Relaxed surfaces of Mo3N2Ga2 (P-6m2)

Miller indices refer to the conventional cell with roughly a = 2.9 Å, c = 12.5 Å. A slab's termination, or an adsorbate's site, needn't be the most stable one. Unless it was free, the lattice is the bulk crystal's, which may come from another functional.

A (0001) slab (2 Ga, 3 Mo and 2 N atoms), relaxed in r2SCAN:
7
Lattice="2.865 0 0 -1.4325 2.4812 0 0 0 24.5224" pbc="T T F"
Ga 1.433 0.827 7.203
Mo 0 0 9.446
N 0 1.654 10.873
Mo 0 0 12.261
N 0 1.654 13.649
Mo 0 0 15.077
Ga 1.433 0.827 17.319

A (10-10) slab (10 Ga, 15 Mo and 10 N atoms), relaxed in r2SCAN with the first 11 atoms held:
35
Lattice="2.865 0 0 0 12.4003 0 0 0 26.1589" pbc="T T F"
N 1.433 1.398 11.425
N 1.433 11.003 11.425
Ga 0 4.971 12.252
Ga 0 7.429 12.252
Mo 1.433 0 13.079
Mo 1.433 2.817 13.079
Mo 1.433 9.583 13.079
N 0 1.398 13.907
N 0 11.003 13.907
Ga 1.433 4.971 14.734
Ga 1.433 7.429 14.734
Ga 0 4.898 7.138
Ga 0 7.502 7.138
Mo 1.433 2.864 8.198
Mo 1.433 9.536 8.198
Mo 1.433 0 8.267
N 0 1.44 8.854
N 0 10.96 8.854
Ga 1.433 4.964 9.735
Ga 1.433 7.437 9.735
Mo 0 0 10.565
Mo 0 2.785 10.612
Mo 0 9.616 10.612
Mo 0 2.813 15.524
Mo 0 9.587 15.524
Mo 0 0 15.561
N 1.433 1.411 16.339
N 1.433 10.989 16.339
Ga 0 4.936 17.49
Ga 0 7.464 17.49
Mo 1.433 2.714 17.952
Mo 1.433 9.686 17.952
Mo 1.433 0 18.064
N 0 1.382 18.706
N 0 11.019 18.706

A (20-21) slab (18 Ga, 27 Mo and 18 N atoms), relaxed in r2SCAN with the first 25 atoms held:
63
Lattice="2.865 0 0 1.4325 24.9245 0 0 0 25.7457" pbc="T T F"
N 1.433 0.815 11.049
Mo 2.865 9.042 11.041
Ga 1.433 16.874 10.993
Ga 1.433 19.319 11.238
Mo 2.865 11.845 11.321
Mo 2.865 14.648 11.602
N 1.433 10.372 12.005
Ga 2.865 4.288 12.228
N 1.433 13.153 12.284
Mo 2.865 21.38 12.275
Ga 2.865 6.734 12.472
Mo 2.865 24.183 12.556
Mo 1.433 2.062 12.836
N 1.433 22.71 13.24
N 2.865 0.568 13.518
Mo 1.433 8.795 13.51
Ga 2.865 16.627 13.462
Ga 2.865 19.072 13.707
Mo 1.433 11.598 13.79
Mo 1.433 14.401 14.071
N 2.865 10.125 14.474
Ga 1.433 4.041 14.697
Mo 1.433 21.133 14.744
N 2.865 12.906 14.752
Ga 1.433 6.487 14.941
Ga 2.865 4.736 7.13
Ga 2.865 7.321 7.381
Mo 2.865 21.941 7.453
Mo 2.865 24.677 7.776
Mo 1.433 2.61 7.988
Ga 2.865 16.988 8.347
N 1.433 23.206 8.307
N 2.865 1.133 8.482
Ga 2.865 19.54 8.511
Mo 1.433 9.241 8.638
Mo 1.433 12.07 9.023
Mo 1.433 14.911 9.21
N 2.865 10.578 9.449
Ga 1.433 4.531 9.727
N 2.865 13.446 9.753
Mo 1.433 21.63 9.803
Ga 1.433 6.982 9.95
Mo 1.433 24.433 10.074
Mo 2.865 2.277 10.383
N 2.865 22.945 10.773
Mo 1.433 23.931 15.028
Mo 2.865 1.811 15.27
N 2.865 22.455 15.675
N 1.433 0.334 15.945
Mo 2.865 8.522 16.005
Ga 1.433 16.274 16.23
Mo 2.865 11.277 16.295
Mo 2.865 13.992 16.493
Ga 1.433 18.808 16.48
N 1.433 9.871 16.798
N 1.433 12.613 17.074
Mo 2.865 20.987 17.151
Ga 2.865 6.282 17.331
Ga 2.865 3.717 17.441
Mo 2.865 23.679 17.523
Mo 1.433 1.471 17.682
N 1.433 22.244 18.031
N 2.865 0.072 18.299
